Relaxed surfaces of FeCo2Pd3 (P4/mmm)

Miller indices refer to the conventional cell with roughly a = 2.8 Å, c = 30.0 Å. A slab's termination, or an adsorbate's site, needn't be the most stable one. Unless it was free, the lattice is the bulk crystal's, which may come from another functional.

A (001) slab (6 Co, 3 Fe and 9 Pd atoms, net moment 23.2 μB), relaxed in r2SCAN with the first 12 atoms held:
18
Lattice="2.8177 0 0 0 2.8177 0 0 0 42.2521" pbc="T T F"
Pd 0 0 12.854
Pd 1.409 1.409 14.753
Pd 0 0 16.668
Pd 1.409 1.409 18.617
Co 0 0 20.289
Co 1.409 1.409 21.621
Fe 0 0 23.025
Co 1.409 1.409 24.466
Fe 0 0 25.89
Co 1.409 1.409 27.314
Fe 0 0 28.755
Co 1.409 1.409 30.16
Pd 1.409 1.409 7.184
Pd 0 0 9.053
Pd 1.409 1.409 10.946
Co 0 0 31.496
Pd 1.409 1.409 33.157
Pd 0 0 35.067

A (001) slab (6 Co, 3 Fe and 9 Pd atoms, net moment 23.1 μB), relaxed in r2SCAN with the first 12 atoms held:
18
Lattice="2.8177 0 0 0 2.8177 0 0 0 42.2679" pbc="T T F"
Pd 1.409 1.409 12.854
Pd 0 0 14.769
Pd 1.409 1.409 16.718
Co 0 0 18.39
Co 1.409 1.409 19.721
Fe 0 0 21.126
Co 1.409 1.409 22.567
Fe 0 0 23.991
Co 1.409 1.409 25.415
Fe 0 0 26.856
Co 1.409 1.409 28.26
Co 0 0 29.592
Pd 0 0 7.186
Pd 1.409 1.409 9.059
Pd 0 0 10.949
Pd 1.409 1.409 31.265
Pd 0 0 33.208
Pd 1.409 1.409 35.094

A (109) slab (30 Co, 15 Fe and 45 Pd atoms, net moment 117.3 μB), relaxed in r2SCAN:
90
Lattice="2.8177 0 0 0 39.196 0 0 0 24.2208" pbc="T T F"
Co 0 4.282 7.138
Pd 1.409 6.433 7.098
Co 1.409 2.308 7.177
Pd 0 8.838 7.344
Fe 0 0.299 7.354
Pd 1.409 11.2 7.518
Pd 0 13.546 7.71
Co 1.409 37.55 7.729
Fe 0 35.565 7.791
Pd 1.409 15.899 7.911
Co 1.409 33.566 8.037
Pd 0 18.255 8.104
Fe 0 31.554 8.103
Pd 1.409 20.606 8.323
Pd 1.409 25.336 8.428
Co 1.409 29.53 8.366
Pd 0 22.948 8.486
Co 0 27.498 8.573
Co 0 2.529 9.011
Pd 1.409 4.668 9.229
Co 1.409 0.595 9.349
Pd 0 7.034 9.43
Pd 1.409 9.394 9.637
Fe 0 37.776 9.642
Pd 0 11.746 9.825
Co 1.409 35.748 9.792
Fe 0 33.744 9.934
Pd 1.409 14.105 10.017
Co 1.409 31.741 10.111
Pd 0 16.474 10.212
Fe 0 29.751 10.261
Pd 1.409 18.852 10.405
Co 0 25.859 10.506
Co 1.409 27.781 10.476
Pd 0 21.258 10.655
Pd 1.409 23.681 10.78
Pd 1.409 2.761 11.232
Co 0 0.611 11.299
Pd 0 5.189 11.537
Pd 1.409 7.566 11.727
Co 1.409 37.902 11.688
Fe 0 35.904 11.776
Pd 0 9.934 11.919
Co 1.409 33.895 11.943
Pd 1.409 12.306 12.11
Fe 0 31.904 12.11
Pd 0 14.679 12.302
Co 1.409 29.914 12.277
Fe 0 27.904 12.445
Pd 1.409 17.047 12.494
Co 1.409 25.907 12.533
Pd 0 19.423 12.684
Co 0 24.001 12.921
Pd 1.409 21.851 12.989
Pd 1.409 0.932 13.441
Pd 0 3.354 13.565
Co 1.409 36.028 13.745
Co 0 37.949 13.715
Pd 1.409 5.76 13.815
Pd 0 8.139 14.009
Fe 0 34.057 13.96
Co 1.409 32.067 14.109
Pd 1.409 10.508 14.203
Fe 0 30.064 14.287
Pd 0 12.866 14.396
Co 1.409 28.061 14.429
Pd 1.409 15.218 14.584
Fe 0 26.032 14.579
Pd 0 17.579 14.791
Co 1.409 24.017 14.872
Pd 1.409 19.945 14.992
Co 0 22.083 15.21
Co 0 36.311 15.648
Pd 0 1.664 15.734
Pd 1.409 38.472 15.793
Pd 1.409 4.007 15.897
Co 1.409 34.278 15.855
Pd 0 6.358 16.116
Fe 0 32.254 16.118
Co 1.409 30.242 16.184
Pd 1.409 8.714 16.31
Fe 0 28.244 16.43
Pd 0 11.066 16.51
Co 1.409 26.258 16.491
Pd 1.409 13.413 16.702
Pd 0 15.775 16.877
Fe 0 24.313 16.867
Co 1.409 22.305 17.044
Pd 1.409 18.18 17.123
Co 0 20.33 17.082
